Relaxed point defects in V2Mo2C3 (C2/m)

Each is one defect in a periodic cell, named by the atoms that it adds and removes. Nearby atoms may have rearranged, and its site needn't be the most stable one. Unless it was free, the lattice is the bulk crystal's, which may come from another functional.

Sb in place of one V atom (C30Mo20SbV19), relaxed in r2SCAN:
70
Lattice="-9.7549 0 -0.0154 -4.0446 7.4287 -5.1137 -4.0446 -7.4287 -5.1137" pbc="T T T"
Sb -14.074 0 -9.184
C -15.686 -1.53 -9.004
C -10.707 0 -9.025
C -15.686 1.53 -9.004
Mo -11.949 -1.518 -8.349
Mo -7.29 0 -8.298
Mo -11.949 1.518 -8.349
Mo -14.732 -4.458 -7.027
Mo -9.868 -2.964 -7.02
Mo -14.776 -1.507 -6.985
Mo -9.84 0 -7.027
Mo -14.776 1.507 -6.985
Mo -9.868 2.964 -7.02
Mo -14.732 4.458 -7.027
C -11.166 -4.457 -6.361
C -6.303 -2.985 -6.354
C -11.161 -1.478 -6.358
C -11.161 1.478 -6.358
C -6.303 2.985 -6.354
C -11.166 4.457 -6.361
C -6.306 0 -6.349
V -12.466 -5.953 -5.714
V -7.571 -4.426 -5.686
V -12.464 -2.974 -5.701
V -7.601 -1.483 -5.679
V -12.46 0 -5.692
V -7.601 1.483 -5.679
V -12.464 2.974 -5.701
V -7.571 4.426 -5.686
V -12.466 5.953 -5.714
C -8.891 -5.896 -5.177
C -8.891 5.896 -5.177
C -13.805 -4.447 -5.142
C -8.919 -2.962 -5.126
C -13.798 -1.478 -5.13
C -8.934 0 -5.119
C -13.798 1.478 -5.13
C -8.919 2.962 -5.126
C -13.805 4.447 -5.142
V -5.374 -5.939 -4.568
V -10.275 -4.381 -4.57
V -5.382 -2.965 -4.555
V -10.271 -1.488 -4.565
V -5.394 0 -4.556
V -10.271 1.488 -4.565
V -5.382 2.965 -4.555
V -10.275 4.381 -4.57
V -5.374 5.939 -4.568
C -6.648 -4.425 -3.901
C -11.58 -2.967 -3.897
C -6.685 -1.485 -3.89
C -11.556 0 -3.905
C -6.685 1.485 -3.89
C -11.58 2.967 -3.897
C -6.648 4.425 -3.901
Mo -3.166 -4.44 -3.216
Mo -7.975 -2.967 -3.226
Mo -3.108 -1.479 -3.236
Mo -7.967 0 -3.237
Mo -3.108 1.479 -3.236
Mo -7.975 2.967 -3.226
Mo -3.166 4.44 -3.216
Mo -5.827 -1.49 -1.918
Mo -10.694 0 -1.912
Mo -5.827 1.49 -1.918
C -2.23 -1.499 -1.254
C -2.23 1.499 -1.254
C -7.091 0 -1.235
V -3.466 0 -0.635
C -9.751 0 -0.033

Sb in place of one Mo atom (C30Mo19SbV20), relaxed in r2SCAN:
70
Lattice="-9.7549 0 -0.0154 -4.0446 7.4287 -5.1137 -4.0446 -7.4287 -5.1137" pbc="T T T"
V -14.297 0 -9.677
C -15.56 -1.443 -9.015
C -10.747 0 -9.009
C -15.56 1.443 -9.015
Mo -12.031 -1.499 -8.352
Mo -12.031 1.499 -8.352
Sb -7.618 0 -8.121
Mo -14.733 -4.443 -7.033
Mo -9.881 -2.976 -7.004
Mo -14.643 -1.509 -7.028
Mo -9.984 0 -6.958
Mo -14.643 1.509 -7.028
Mo -9.881 2.976 -7.004
Mo -14.733 4.443 -7.033
C -11.148 -4.461 -6.356
C -6.268 -2.947 -6.358
C -6.268 2.947 -6.358
C -11.148 4.461 -6.356
C -11.193 -1.52 -6.34
C -6.167 0 -6.327
C -11.193 1.52 -6.34
V -12.44 -5.946 -5.736
V -7.582 -4.45 -5.681
V -12.474 -2.983 -5.685
V -12.469 0 -5.681
V -12.474 2.983 -5.685
V -7.582 4.45 -5.681
V -12.44 5.946 -5.736
V -7.557 -1.499 -5.647
V -7.557 1.499 -5.647
C -8.907 -5.927 -5.132
C -13.794 -4.48 -5.127
C -8.913 -2.96 -5.13
C -4.035 -1.494 -5.098
C -8.934 0 -5.112
C -4.035 1.494 -5.098
C -8.913 2.96 -5.13
C -13.794 4.48 -5.127
C -8.907 5.927 -5.132
V -5.41 -5.932 -4.613
V -10.24 -4.446 -4.553
V -5.377 -2.979 -4.563
V -5.377 2.979 -4.563
V -10.24 4.446 -4.553
V -5.41 5.932 -4.613
V -10.261 -1.5 -4.548
V -5.356 0 -4.51
V -10.261 1.5 -4.548
C -6.682 -4.448 -3.887
C -11.564 -2.991 -3.888
C -6.655 -1.485 -3.876
C -11.574 0 -3.907
C -6.655 1.485 -3.876
C -11.564 2.991 -3.888
C -6.682 4.448 -3.887
Mo -3.069 -4.541 -3.231
Mo -7.976 -2.952 -3.224
Mo -3.095 -1.497 -3.227
Mo -7.98 0 -3.234
Mo -3.095 1.497 -3.227
Mo -7.976 2.952 -3.224
Mo -3.069 4.541 -3.231
Mo -5.806 -1.485 -1.902
Mo -10.726 0 -1.94
Mo -5.806 1.485 -1.902
C -2.257 -1.502 -1.259
C -7.103 0 -1.252
C -2.257 1.502 -1.259
V -3.557 0 -0.577
C -9.76 0 -0.101

Sb in place of one C atom (C29Mo20SbV20), relaxed in r2SCAN:
70
Lattice="-9.7549 0 -0.0154 -4.0446 7.4287 -5.1137 -4.0446 -7.4287 -5.1137" pbc="T T T"
V -14.329 0 -9.677
C -15.614 -1.474 -8.989
C -10.698 0 -9.012
C -15.614 1.474 -8.989
Mo -7.305 0 -8.505
Mo -11.997 -1.493 -8.354
Mo -11.997 1.493 -8.354
Mo -14.417 -1.856 -7.229
Mo -14.417 1.856 -7.229
Mo -14.742 -4.49 -7.025
Mo -9.877 -2.977 -7.034
Mo -9.842 0 -7.022
Mo -9.877 2.977 -7.034
Mo -14.742 4.49 -7.025
C -11.181 -4.453 -6.363
C -6.307 -2.981 -6.352
C -11.159 -1.483 -6.361
C -11.159 1.483 -6.361
C -6.307 2.981 -6.352
C -11.181 4.453 -6.363
Sb -6.028 0 -6.304
V -12.462 -5.919 -5.708
V -7.604 -4.471 -5.668
V -12.469 -2.992 -5.673
V -12.475 0 -5.677
V -12.469 2.992 -5.673
V -7.604 4.471 -5.668
V -12.462 5.919 -5.708
V -7.754 -1.653 -5.63
V -7.754 1.653 -5.63
C -13.81 -1.49 -5.156
C -13.81 1.49 -5.156
C -8.925 -5.958 -5.122
C -4.05 -4.46 -5.107
C -8.976 -3.032 -5.09
C -8.931 0 -5.126
C -8.976 3.032 -5.09
C -4.05 4.46 -5.107
C -8.925 5.958 -5.122
V -5.398 -5.928 -4.566
V -10.26 -4.444 -4.573
V -5.391 -2.955 -4.575
V -10.276 -1.498 -4.56
V -10.276 1.498 -4.56
V -5.391 2.955 -4.575
V -10.26 4.444 -4.573
V -5.398 5.928 -4.566
V -5.209 0 -4.033
C -6.681 -4.441 -3.884
C -11.567 -2.974 -3.889
C -6.702 -1.492 -3.88
C -11.562 0 -3.91
C -6.702 1.492 -3.88
C -11.567 2.974 -3.889
C -6.681 4.441 -3.884
Mo -3.115 -4.471 -3.205
Mo -7.999 -2.98 -3.2
Mo -3.104 -1.47 -3.205
Mo -8.006 0 -3.245
Mo -3.104 1.47 -3.205
Mo -7.999 2.98 -3.2
Mo -3.115 4.471 -3.205
Mo -5.818 -1.475 -1.878
Mo -10.701 0 -1.932
Mo -5.818 1.475 -1.878
C -2.267 -1.478 -1.239
C -7.13 0 -1.24
C -2.267 1.478 -1.239
V -3.539 0 -0.564
C -9.782 0 -0.113
